Relaxed crystal structures

NaTbSe2 (R-3m), relaxed in r2SCAN+rVV10:
{"group": "R-3m", "cell": {"a": 4.122, "c": 20.594}, "sites": [["Na", "3a", 0, 0, 0], ["Tb", "3b", 0, 0, 0.5], ["Se", "6c", 0, 0, 0.2446]]}

LuAuSe2 (R-3m), relaxed in r2SCAN+rVV10:
{"group": "R-3m", "cell": {"a": 4.087, "c": 23.262}, "sites": [["Au", "3a", 0, 0, 0], ["Lu", "3b", 0, 0, 0.5], ["Se", "6c", 0, 0, 0.1031]]}

BiAuSe2 (R-3m), relaxed in r2SCAN+rVV10:
{"group": "R-3m", "cell": {"a": 4.156, "c": 19.129}, "sites": [["Au", "3a", 0, 0, 0], ["Bi", "3b", 0, 0, 0.5], ["Se", "6c", 0, 0, 0.2574]]}

BiAuSe2 (C2/m), no spin, relaxed in r2SCAN+rVV10:
{"group": "C2/m", "cell": {"a": 7.135, "b": 4.212, "c": 6.731, "beta": 108.17}, "sites": [["Au", "2a", 0, 0, 0], ["Bi", "2d", 0, 0.5, 0.5], ["Se", "4i", 0.7571, 0, 0.2299]]}

HgHfSe2 (R-3m), relaxed in r2SCAN+rVV10:
{"group": "R-3m", "cell": {"a": 3.715, "c": 26.867}, "sites": [["Hg", "3a", 0, 0, 0], ["Hf", "3b", 0, 0, 0.5], ["Se", "6c", 0, 0, 0.2254]]}

HgHfSe2 (R-3m), relaxed in r2SCAN:
{"group": "R-3m", "cell": {"a": 3.747, "c": 27.956}, "sites": [["Hg", "3a", 0, 0, 0], ["Hf", "3b", 0, 0, 0.5], ["Se", "6c", 0, 0, 0.2227]]}

HgSnSe2 (R-3m), relaxed in r2SCAN+rVV10:
{"group": "R-3m", "cell": {"a": 3.804, "c": 26.517}, "sites": [["Hg", "3a", 0, 0, 0], ["Sn", "3b", 0, 0, 0.5], ["Se", "6c", 0, 0, 0.2268]]}

HgThSe2 (R-3m), relaxed in r2SCAN+rVV10:
{"group": "R-3m", "cell": {"a": 4.294, "c": 26.005}, "sites": [["Hg", "3a", 0, 0, 0], ["Th", "3b", 0, 0, 0.5], ["Se", "6c", 0, 0, 0.2255]]}

TlSe (Fm-3m), relaxed in r2SCAN+rVV10:
{"group": "Fm-3m", "cell": {"a": 5.97}, "sites": [["Tl", "4a", 0, 0, 0], ["Se", "4b", 0.5, 0.5, 0.5]]}

HgHfSe2 (P-3m1), relaxed in r2SCAN+rVV10:
{"group": "P-3m1", "cell": {"a": 3.724, "c": 17.551}, "sites": [["Hg", "2d", "1/3", "2/3", 0.4309], ["Hf", "2c", 0, 0, 0.1771], ["Se", "2d", "1/3", "2/3", 0.0878], ["Se", "2d", "1/3", "2/3", 0.7328]]}

HgHfSe2 (P-3m1), relaxed in r2SCAN+rVV10:
{"group": "P-3m1", "cell": {"a": 3.726, "c": 26.269}, "sites": [["Hg", "1b", 0, 0, 0.5], ["Hg", "2d", "1/3", "2/3", 0.4066], ["Hf", "1a", 0, 0, 0], ["Hf", "2c", 0, 0, 0.2368], ["Se", "2d", "1/3", "2/3", 0.9402], ["Se", "2d", "1/3", "2/3", 0.1772], ["Se", "2d", "1/3", "2/3", 0.7031]]}
